Relaxed surfaces of NaSnN (P63mc)

Miller indices refer to the conventional cell with roughly a = 3.3 Å, c = 10.8 Å. A slab's termination, or an adsorbate's site, needn't be the most stable one. Unless it was free, the lattice is the bulk crystal's, which may come from another functional.

A (0001) slab (2 N, 2 Na and 2 Sn atoms), relaxed in r2SCAN+rVV10 with the first 3 atoms held:
6
Lattice="3.3125 0 0 -1.6563 2.8687 0 0 0 22.9598" pbc="T T F"
Na 0 0 10.059
Sn 0 1.912 12.901
N 1.656 0.956 13.977
Sn 1.656 0.956 7.45
N 0 1.912 8.562
Na 0 0 15.495

A (10-10) slab (10 N, 10 Na and 10 Sn atoms), relaxed in r2SCAN+rVV10 with the first 12 atoms held:
30
Lattice="3.3125 0 0 0 10.9816 0 0 0 29.1637" pbc="T T F"
N 1.656 1.01 12.191
Sn 1.656 5.424 12.191
Na 0 2.582 13.147
Na 0 8.073 13.147
N 1.656 6.501 14.104
Sn 1.656 10.915 14.104
N 0 1.01 15.06
Sn 0 5.424 15.06
Na 1.656 2.582 16.016
Na 1.656 8.073 16.016
N 0 6.501 16.972
Sn 0 10.915 16.972
Na 0 8.031 7.347
Sn 1.656 0.258 8.105
N 1.656 6.865 8.477
Sn 0 5.706 9.191
N 0 0.898 9.28
Na 1.656 2.741 10.126
Na 1.656 8.1 10.471
N 0 6.51 11.301
Sn 0 10.911 11.272
N 1.656 1.02 17.862
Sn 1.656 5.42 17.892
Na 0 2.609 18.693
Na 0 8.232 19.037
N 1.656 6.389 19.883
Sn 1.656 0.215 19.973
N 0 1.374 20.687
Sn 0 5.749 21.058
Na 1.656 2.54 21.816

A (10-11) slab (10 N, 10 Na and 10 Sn atoms), relaxed in r2SCAN+rVV10 with the first 10 atoms held:
30
Lattice="3.3125 0 0 1.6563 11.3501 0 0 0 28.4423" pbc="T T F"
N 3.313 5.323 11.846
Sn 1.656 4.039 12.499
Na 3.313 1.048 12.706
Sn 3.313 9.594 12.961
Na 3.313 6.361 14.093
N 1.656 10.394 14.159
N 1.656 4.598 14.621
Sn 3.313 3.314 15.274
Na 1.656 0.323 15.481
Sn 1.656 8.869 15.737
Sn 1.656 0.835 7.257
Na 3.313 7.667 8.503
N 3.313 0.56 8.56
N 1.657 6.147 9.166
Sn 3.313 4.91 9.616
Na 1.657 1.957 10.062
Sn 1.656 10.358 10.112
N 3.313 11.121 11.337
Na 1.656 7.058 11.363
Na 1.656 5.734 16.809
N 3.313 9.68 16.893
N 3.312 3.963 17.413
Sn 1.656 2.714 18.091
Na 1.656 11.068 18.086
Sn 3.312 8.422 18.772
Na 3.312 5.182 19.57
N 1.656 9.382 19.716
N 1.656 3.421 20.199
Na 3.312 10.384 21.016
Sn 3.312 2.442 21.166

A (10-12) slab (10 N, 10 Na and 10 Sn atoms), relaxed in r2SCAN+rVV10 with the first 12 atoms held:
30
Lattice="3.3125 0 0 0 12.3901 0 0 0 28.3807" pbc="T T F"
Sn 1.656 9.231 12.495
Na 1.656 5.827 12.874
Na 0 12.022 12.874
N 0 3.99 12.994
Sn 1.656 2.593 13.343
N 0 9.743 13.841
Sn 0 7.903 15.038
Na 0 4.498 15.417
Na 1.656 10.693 15.417
N 1.656 2.662 15.536
Sn 0 1.265 15.885
N 1.656 8.414 16.384
Sn 1.656 0.281 7.418
N 0 12.318 8.706
Sn 0 10.493 9.942
Na 0 7.106 10.059
Na 1.656 1.005 10.398
N 1.656 5.394 10.529
Sn 0 4.116 10.738
N 1.656 11.078 11.286
Na 1.656 3.271 17.835
Sn 1.656 6.699 17.857
Na 0 9.431 17.852
N 0 1.447 18.159
Sn 1.656 0.025 18.473
N 0 7.373 19.023
Na 0 1.776 20.535
Na 1.656 8.096 20.497
N 1.656 0.086 20.675
Sn 0 11.249 21.421

A (0001) slab (8 N, 8 Na and 8 Sn atoms), relaxed in r2SCAN+rVV10 with the first 8 atoms held:
24
Lattice="6.6251 0 0 -3.3125 5.7375 0 0 0 25.8016" pbc="T T F"
N 1.656 0.956 11.328
N 4.969 0.956 11.328
N 0 3.825 11.328
N 3.313 3.825 11.328
Na 0 0 12.901
Na 3.313 0 12.901
Na -1.656 2.869 12.901
Na 1.656 2.869 12.901
Na 0 0 7.8
Sn 0 1.917 10.237
Sn -1.652 4.779 10.237
Sn 1.652 4.779 10.237
Sn 3.313 1.912 10.251
Sn 0 3.825 15.698
Sn 1.637 0.945 15.816
Sn 4.988 0.945 15.816
Sn 3.313 3.847 15.816
N 0 1.959 16.843
N -1.616 4.758 16.843
N 1.616 4.758 16.843
N 3.313 1.912 16.915
Na -1.638 2.88 18.279
Na 1.638 2.88 18.279
Na 0 5.716 18.279
